Relaxed surfaces of VCo2B4 (Immm)

Miller indices refer to the conventional cell with roughly a = 3.0 Å, b = 3.0 Å, c = 12.3 Å. A slab's termination, or an adsorbate's site, needn't be the most stable one. Unless it was free, the lattice is the bulk crystal's, which may come from another functional.

A (112) slab (16 B, 8 Co and 4 V atoms), relaxed in RPBE:
28
Lattice="4.2431 0 0 -0.0197 6.5433 0 0 0 21.3957" pbc="T T F"
B 1.124 1.389 7.368
B -0.011 4.981 7.437
Co 3.122 1.779 7.575
B 4.242 0.098 7.696
V 2.086 5.815 7.773
Co 1.022 3.324 7.981
B 3.146 3.784 7.988
B 3.228 0.678 9.235
Co 1.039 1.114 9.429
B 2.14 4.33 9.402
V 0.022 5.173 9.726
Co 3.2 2.669 9.977
B 2.143 5.994 9.966
B 1.064 3.092 10.09
B 1.137 0.013 11.306
Co 3.244 0.436 11.418
B 0.038 3.653 11.43
V 2.159 4.475 11.669
Co 1.162 1.99 11.967
B 0.041 5.317 11.994
B 3.216 2.427 12.161
B 3.278 5.864 13.408
Co 1.159 6.324 13.415
V 0.095 3.833 13.623
B 2.201 3.006 13.7
Co 3.321 1.325 13.821
B 1.077 1.715 14.028
B 2.192 4.667 13.958

A (112) slab with H added as an adsorbate (32 B, 16 Co, 1 H and 8 V atoms), relaxed in RPBE with the first 28 atoms held:
57
Lattice="4.2233 6.5433 0 -4.2628 6.5433 0 0 0 21.3957" pbc="T T F"
B -3.139 7.932 6.118
B 1.104 7.932 6.118
B -0.011 4.981 6.187
B -0.031 11.524 6.187
Co -1.121 1.779 6.325
Co -1.141 8.323 6.325
B -0.001 0.098 6.446
B -0.02 6.641 6.446
V -2.157 5.815 6.523
V 2.086 5.815 6.523
Co 1.022 3.324 6.731
B -1.097 3.784 6.738
Co 1.002 9.867 6.731
B -1.117 10.327 6.738
B -1.035 7.221 7.985
B 3.208 7.221 7.985
B -2.103 4.33 8.152
B 2.14 4.33 8.152
Co -3.224 7.658 8.179
Co 1.019 7.658 8.179
V 0.022 5.173 8.476
V 0.002 11.716 8.476
Co -1.043 2.669 8.727
B -2.1 5.994 8.716
B 2.143 5.994 8.716
Co -1.063 9.212 8.727
B 1.064 3.092 8.84
B 1.044 9.635 8.84
B -3.13 6.558 10.05
B 1.113 6.557 10.054
B 0.035 3.655 10.174
Co -1.025 6.981 10.18
Co 3.217 6.984 10.164
B 0.016 10.197 10.179
V -2.087 4.473 10.42
V 2.16 4.475 10.42
Co 1.153 1.994 10.71
B 0.038 5.315 10.738
Co 1.117 8.53 10.742
B 0.016 11.865 10.734
B -1.028 2.424 10.905
B -1.043 8.967 10.918
B -0.969 5.858 12.146
B 3.281 5.86 12.154
Co -3.081 6.325 12.16
Co 1.158 6.314 12.16
V 0.098 3.833 12.366
B -2.082 9.551 12.402
B 2.201 9.552 12.405
V 0.073 10.388 12.372
Co -0.967 7.861 12.626
Co 3.31 7.861 12.58
B -2.047 4.663 12.704
B 2.194 4.664 12.707
B 1.081 1.711 12.782
B 1.122 8.242 12.811
H 0.137 8.633 13.649

A (112) slab with H added as an adsorbate (32 B, 16 Co, 1 H and 8 V atoms), relaxed in RPBE with the first 28 atoms held:
57
Lattice="4.2233 6.5433 0 -4.2628 6.5433 0 0 0 21.3957" pbc="T T F"
B -3.139 7.932 6.118
B 1.104 7.932 6.118
B -0.011 4.981 6.187
B -0.031 11.524 6.187
Co -1.121 1.779 6.325
Co -1.141 8.323 6.325
B -0.001 0.098 6.446
B -0.02 6.641 6.446
V -2.157 5.815 6.523
V 2.086 5.815 6.523
Co 1.022 3.324 6.731
B -1.097 3.784 6.738
Co 1.002 9.867 6.731
B -1.117 10.327 6.738
B -1.035 7.221 7.985
B 3.208 7.221 7.985
B -2.103 4.33 8.152
B 2.14 4.33 8.152
Co -3.224 7.658 8.179
Co 1.019 7.658 8.179
V 0.022 5.173 8.476
V 0.002 11.716 8.476
Co -1.043 2.669 8.727
B -2.1 5.994 8.716
B 2.143 5.994 8.716
Co -1.063 9.212 8.727
B 1.064 3.092 8.84
B 1.044 9.635 8.84
B -3.131 6.558 10.048
B 1.115 6.555 10.054
B 0.036 3.659 10.181
Co -1.02 6.982 10.167
Co 3.226 6.982 10.162
B 0.021 10.193 10.18
V -2.084 4.477 10.419
V 2.156 4.483 10.443
Co 1.148 1.993 10.708
B 0.047 5.322 10.746
Co 1.14 8.524 10.721
B 0.022 11.858 10.736
B -1.038 2.427 10.896
B -1.052 8.975 10.906
B -0.992 5.875 12.118
B 3.296 5.87 12.131
Co -3.085 6.327 12.156
Co 1.15 6.35 12.187
V 0.081 3.826 12.375
B -2.06 9.547 12.408
V 0.087 10.374 12.378
B 2.185 9.553 12.466
Co -0.953 7.872 12.567
Co 3.322 7.879 12.555
B -2.052 4.673 12.711
B 1.093 1.712 12.773
B 2.225 4.668 12.75
B 1.048 8.274 12.78
H 1.248 5.145 13.501

A (112) slab with H added as an adsorbate (32 B, 16 Co, 1 H and 8 V atoms), relaxed in RPBE with the first 28 atoms held:
57
Lattice="4.2233 6.5433 0 -4.2628 6.5433 0 0 0 21.3957" pbc="T T F"
B -3.139 7.932 6.118
B 1.104 7.932 6.118
B -0.011 4.981 6.187
B -0.031 11.524 6.187
Co -1.121 1.779 6.325
Co -1.141 8.323 6.325
B -0.001 0.098 6.446
B -0.02 6.641 6.446
V -2.157 5.815 6.523
V 2.086 5.815 6.523
Co 1.022 3.324 6.731
B -1.097 3.784 6.738
Co 1.002 9.867 6.731
B -1.117 10.327 6.738
B -1.035 7.221 7.985
B 3.208 7.221 7.985
B -2.103 4.33 8.152
B 2.14 4.33 8.152
Co -3.224 7.658 8.179
Co 1.019 7.658 8.179
V 0.022 5.173 8.476
V 0.002 11.716 8.476
Co -1.043 2.669 8.727
B -2.1 5.994 8.716
B 2.143 5.994 8.716
Co -1.063 9.212 8.727
B 1.064 3.092 8.84
B 1.044 9.635 8.84
B -3.129 6.559 10.049
B 1.113 6.562 10.048
B 0.038 3.657 10.179
Co -1.015 6.975 10.165
Co 3.223 6.981 10.166
B 0.021 10.195 10.179
V -2.085 4.473 10.419
V 2.155 4.49 10.435
Co 1.161 1.995 10.7
Co 1.131 8.522 10.742
B 0.023 11.859 10.733
B 0.048 5.321 10.753
B -1.028 2.428 10.909
B -1.056 8.977 10.899
B -0.988 5.855 12.124
B 3.295 5.859 12.142
Co -3.087 6.32 12.156
Co 1.161 6.329 12.195
V 0.096 3.823 12.368
B -2.071 9.557 12.446
V 0.072 10.378 12.376
Co -0.979 7.877 12.541
B 2.184 9.545 12.459
Co 3.343 7.873 12.56
B -2.057 4.664 12.709
B 2.207 4.667 12.71
B 1.09 1.712 12.772
B 1.05 8.276 12.818
H 1.133 7.211 13.621

A (112) slab with H added as an adsorbate (32 B, 16 Co, 1 H and 8 V atoms), relaxed in RPBE with the first 28 atoms held:
57
Lattice="4.2233 6.5433 0 -4.2628 6.5433 0 0 0 21.3957" pbc="T T F"
B -3.139 7.932 6.118
B 1.104 7.932 6.118
B -0.011 4.981 6.187
B -0.031 11.524 6.187
Co -1.121 1.779 6.325
Co -1.141 8.323 6.325
B -0.001 0.098 6.446
B -0.02 6.641 6.446
V -2.157 5.815 6.523
V 2.086 5.815 6.523
Co 1.022 3.324 6.731
B -1.097 3.784 6.738
Co 1.002 9.867 6.731
B -1.117 10.327 6.738
B -1.035 7.221 7.985
B 3.208 7.221 7.985
B -2.103 4.33 8.152
B 2.14 4.33 8.152
Co -3.224 7.658 8.179
Co 1.019 7.658 8.179
V 0.022 5.173 8.476
V 0.002 11.716 8.476
Co -1.043 2.669 8.727
B -2.1 5.994 8.716
B 2.143 5.994 8.716
Co -1.063 9.212 8.727
B 1.064 3.092 8.84
B 1.044 9.635 8.84
B -3.128 6.555 10.044
B 1.109 6.558 10.057
B 0.03 3.659 10.174
Co -1.018 6.98 10.158
Co 3.224 6.979 10.166
B 0.023 10.195 10.184
V -2.083 4.479 10.419
V 2.159 4.481 10.477
Co 1.145 1.995 10.688
B 0.039 5.318 10.747
Co 1.141 8.535 10.717
B 0.027 11.854 10.728
B -1.038 2.436 10.903
B -1.046 8.964 10.891
B 3.246 5.907 12.048
Co -3.094 6.333 12.141
B -0.97 5.863 12.162
Co 1.142 6.328 12.167
B -2.106 9.521 12.306
V 0.072 3.828 12.37
V 0.091 10.372 12.378
B 2.168 9.553 12.471
Co -0.951 7.868 12.556
Co 3.286 7.871 12.552
B -2.066 4.673 12.711
B 1.058 1.715 12.764
B 2.216 4.664 12.844
B 1.045 8.26 12.789
H 2.813 4.535 13.928

A (112) slab with OH added as an adsorbate (32 B, 16 Co, 1 H, 1 O and 8 V atoms), relaxed in RPBE with the first 28 atoms held:
58
Lattice="4.2233 6.5433 0 -4.2628 6.5433 0 0 0 21.3957" pbc="T T F"
B -3.139 7.932 6.118
B 1.104 7.932 6.118
B -0.011 4.981 6.187
B -0.031 11.524 6.187
Co -1.121 1.779 6.325
Co -1.141 8.323 6.325
B -0.001 0.098 6.446
B -0.02 6.641 6.446
V -2.157 5.815 6.523
V 2.086 5.815 6.523
Co 1.022 3.324 6.731
B -1.097 3.784 6.738
Co 1.002 9.867 6.731
B -1.117 10.327 6.738
B -1.035 7.221 7.985
B 3.208 7.221 7.985
B -2.103 4.33 8.152
B 2.14 4.33 8.152
Co -3.224 7.658 8.179
Co 1.019 7.658 8.179
V 0.022 5.173 8.476
V 0.002 11.716 8.476
Co -1.043 2.669 8.727
B -2.1 5.994 8.716
B 2.143 5.994 8.716
Co -1.063 9.212 8.727
B 1.064 3.092 8.84
B 1.044 9.635 8.84
B 1.108 6.564 10.032
B -3.139 6.551 10.056
B 0.033 3.655 10.18
Co -1.012 6.979 10.166
Co 3.209 6.971 10.183
B 0.023 10.209 10.173
V -2.075 4.48 10.431
V 2.155 4.468 10.449
Co 1.136 1.988 10.705
B 0.053 5.311 10.743
Co 1.151 8.562 10.686
B 0.01 11.861 10.769
B -1.033 2.426 10.906
B -1.035 8.974 10.891
B -0.95 5.873 12.143
Co 1.213 6.379 12.062
B 3.281 5.845 12.205
Co -3.062 6.327 12.163
B -2.028 9.52 12.305
V 0.101 3.831 12.404
V 0.111 10.364 12.375
B 2.211 9.559 12.468
Co -0.897 7.859 12.562
Co 3.341 7.876 12.571
B -2.024 4.679 12.723
B -3.139 8.257 12.769
B 1.089 8.271 12.77
B 2.225 4.626 12.924
O 1.355 4.593 14.127
H 1.117 5.492 14.428

A (112) slab with OH added as an adsorbate (32 B, 16 Co, 1 H, 1 O and 8 V atoms), relaxed in RPBE with the first 28 atoms held:
58
Lattice="4.2233 6.5433 0 -4.2628 6.5433 0 0 0 21.3957" pbc="T T F"
B -3.139 7.932 6.118
B 1.104 7.932 6.118
B -0.011 4.981 6.187
B -0.031 11.524 6.187
Co -1.121 1.779 6.325
Co -1.141 8.323 6.325
B -0.001 0.098 6.446
B -0.02 6.641 6.446
V -2.157 5.815 6.523
V 2.086 5.815 6.523
Co 1.022 3.324 6.731
B -1.097 3.784 6.738
Co 1.002 9.867 6.731
B -1.117 10.327 6.738
B -1.035 7.221 7.985
B 3.208 7.221 7.985
B -2.103 4.33 8.152
B 2.14 4.33 8.152
Co -3.224 7.658 8.179
Co 1.019 7.658 8.179
V 0.022 5.173 8.476
V 0.002 11.716 8.476
Co -1.043 2.669 8.727
B -2.1 5.994 8.716
B 2.143 5.994 8.716
Co -1.063 9.212 8.727
B 1.064 3.092 8.84
B 1.044 9.635 8.84
B -3.127 6.558 10.051
B 1.111 6.559 10.063
B 0.036 3.653 10.173
Co -1.016 6.974 10.162
Co 3.206 6.982 10.168
B 0.02 10.204 10.172
V -2.088 4.468 10.422
V 2.163 4.473 10.413
Co 1.152 1.987 10.709
B 0.041 5.313 10.743
B 0.024 11.871 10.74
Co 1.092 8.528 10.798
B -1.043 2.427 10.897
B -1.047 8.98 10.891
B -0.949 5.855 12.175
B 3.29 5.872 12.162
Co -3.059 6.319 12.167
Co 1.186 6.312 12.159
V 0.11 3.834 12.362
B 2.193 9.545 12.374
B -2.042 9.558 12.426
V 0.064 10.419 12.362
Co -0.923 7.867 12.507
Co 3.35 7.874 12.543
B -2.038 4.651 12.711
B 2.208 4.668 12.708
B -3.141 8.255 12.762
B 1.19 8.192 13.147
O 1.056 8.304 14.557
H 0.697 7.498 14.963

A (001) slab (12 B, 6 Co and 3 V atoms), relaxed in r2SCAN:
21
Lattice="2.957 0 0 0 2.9716 0 0 0 31.3135" pbc="T T F"
Co 1.479 0 7.345
B 0 1.486 7.683
B 1.479 1.486 8.663
V 0 0 9.546
B 1.479 1.486 10.41
B 0 1.486 11.363
Co 1.479 0 11.808
Co 0 1.486 13.395
B 1.479 0 13.83
B 0 0 14.786
V 1.479 1.486 15.657
B 0 0 16.527
B 1.479 0 17.483
Co 0 1.486 17.919
Co 1.479 0 19.506
B 0 1.486 19.95
B 1.479 1.486 20.903
V 0 0 21.768
B 1.479 1.486 22.651
B 0 1.486 23.631
Co 1.479 0 23.968

A (112) slab (24 B, 12 Co and 6 V atoms), relaxed in r2SCAN:
42
Lattice="4.1922 0 0 -0.0103 6.4632 0 0 0 25.2732" pbc="T T F"
B 1.12 1.387 7.361
B 0.002 4.919 7.43
Co 3.094 1.765 7.566
B 4.191 0.104 7.705
V 2.068 5.745 7.767
Co 1.017 3.283 7.968
B 3.112 3.732 7.968
B 3.181 0.675 9.208
Co 1.022 1.106 9.4
B 2.112 4.271 9.374
V 0.021 5.105 9.699
Co 3.153 2.626 9.937
B 2.108 5.924 9.94
B 1.05 3.039 10.048
B 1.082 0.021 11.247
Co 3.173 0.434 11.384
B 0.017 3.599 11.366
V 2.122 4.418 11.653
Co 1.072 1.945 11.906
B 0.021 5.244 11.926
B 3.167 2.356 12.04
B 3.173 5.813 13.233
B 2.127 2.924 13.347
Co 1.076 6.223 13.368
V 0.026 3.751 13.621
Co 3.177 1.271 13.889
B 2.131 4.569 13.907
B 1.076 1.684 14.026
B 1.098 5.129 15.225
B 0.04 2.244 15.333
Co 3.187 5.542 15.337
V 2.127 3.063 15.574
Co 1.136 0.599 15.873
B 0.036 3.898 15.899
B 3.169 1.029 16.066
B 3.228 4.437 17.305
Co 1.131 4.885 17.305
V 0.08 2.423 17.506
B 2.159 1.601 17.568
Co 3.246 6.403 17.707
B 2.146 3.249 17.843
B 1.038 0.318 17.912

A (110) slab (40 B, 20 Co and 10 V atoms), relaxed in r2SCAN:
70
Lattice="4.1922 0 0 0 12.2278 0 0 0 25.0404" pbc="T T F"
B 2.079 0.823 7.337
B 2.079 11.405 7.337
V 4.16 0 7.476
B 1.011 1.803 8.219
B 1.011 10.425 8.219
Co 3.101 2.225 8.377
B 3.214 4.206 8.381
B 3.214 8.022 8.381
Co 3.101 10.003 8.377
Co 0.982 3.783 8.462
Co 0.982 8.444 8.462
B 2.1 5.264 9.166
B 2.1 6.964 9.166
B 0.013 0.875 9.428
V 4.169 6.114 9.362
B 0.013 11.353 9.428
V 2.096 0 9.48
B 3.139 1.816 10.449
Co 3.117 3.842 10.426
B 1.08 4.305 10.365
B 1.08 7.923 10.365
Co 3.117 8.385 10.426
B 3.139 10.412 10.449
Co 1.057 2.244 10.476
Co 1.057 9.984 10.476
B 0.019 5.245 11.416
V 2.137 6.114 11.418
B 0.019 6.982 11.416
V 0.022 0 11.523
B 2.112 0.865 11.528
B 2.112 11.363 11.528
B 1.06 1.824 12.548
Co 3.172 2.251 12.546
Co 1.071 3.863 12.494
B 3.184 4.29 12.493
B 3.184 7.938 12.493
Co 1.071 8.364 12.494
Co 3.172 9.977 12.546
B 1.06 10.404 12.548
B 2.132 5.249 13.513
V 0.029 6.114 13.517
B 2.132 6.979 13.513
V 2.106 0 13.623
B 0.033 0.868 13.624
B 0.033 11.359 13.624
Co 1.126 2.272 14.614
Co 3.187 3.87 14.564
B 1.105 4.298 14.591
B 1.105 7.93 14.591
Co 3.187 8.358 14.564
Co 1.126 9.956 14.614
B 3.164 1.809 14.676
B 3.164 10.419 14.676
B 0.038 5.239 15.612
V 2.148 6.114 15.561
B 0.038 6.989 15.612
V 0.075 0 15.678
B 2.143 0.85 15.875
B 2.143 11.377 15.875
Co 3.262 2.33 16.579
Co 3.262 9.897 16.579
B 1.029 1.908 16.66
Co 1.143 3.889 16.663
Co 1.143 8.339 16.663
B 1.029 10.32 16.66
B 3.232 4.311 16.821
B 3.232 7.917 16.821
V 0.084 6.114 17.565
B 2.165 5.291 17.704
B 2.165 6.937 17.704

A (114) slab (24 B, 12 Co and 6 V atoms), relaxed in r2SCAN:
42
Lattice="4.1922 0 0 2.0755 7.4131 0 0 0 24.1874" pbc="T T F"
B 4.216 4.265 7.31
Co 1.02 2.543 7.554
B 3.129 3.026 7.596
V 2.091 4.982 7.855
B 4.206 5.787 8.015
B 5.347 7.1 7.978
Co 1.037 0.014 8.261
Co 3.184 1.438 8.93
B 2.118 3.161 9.045
B 1.082 1.723 9.346
V 4.212 3.878 9.565
B 3.181 5.947 9.605
Co 5.207 6.33 9.898
B 2.107 4.6 10.002
B 4.203 1.948 10.722
Co 1.062 0.209 10.827
B 3.159 0.577 11.052
V 2.129 2.664 11.218
B 5.265 4.768 11.407
B 4.216 3.385 11.724
Co 3.159 5.128 11.655
B 2.124 0.773 12.464
Co 5.256 6.443 12.533
B 3.151 6.803 12.781
V 4.211 1.494 12.969
B 3.181 3.581 13.135
Co 5.278 3.949 13.36
B 2.137 2.21 13.465
B 2.116 6.971 14.185
Co 3.208 5.242 14.29
V 2.128 0.28 14.623
B 5.234 5.625 14.582
B 1.066 2.435 14.841
B 4.222 0.997 15.142
Co 3.155 2.72 15.257
Co 5.303 4.144 15.926
B 3.068 4.472 16.21
B 4.209 5.784 16.173
V 2.132 6.589 16.333
B 3.211 1.132 16.592
Co 1.128 1.615 16.634
B 4.199 7.306 16.877
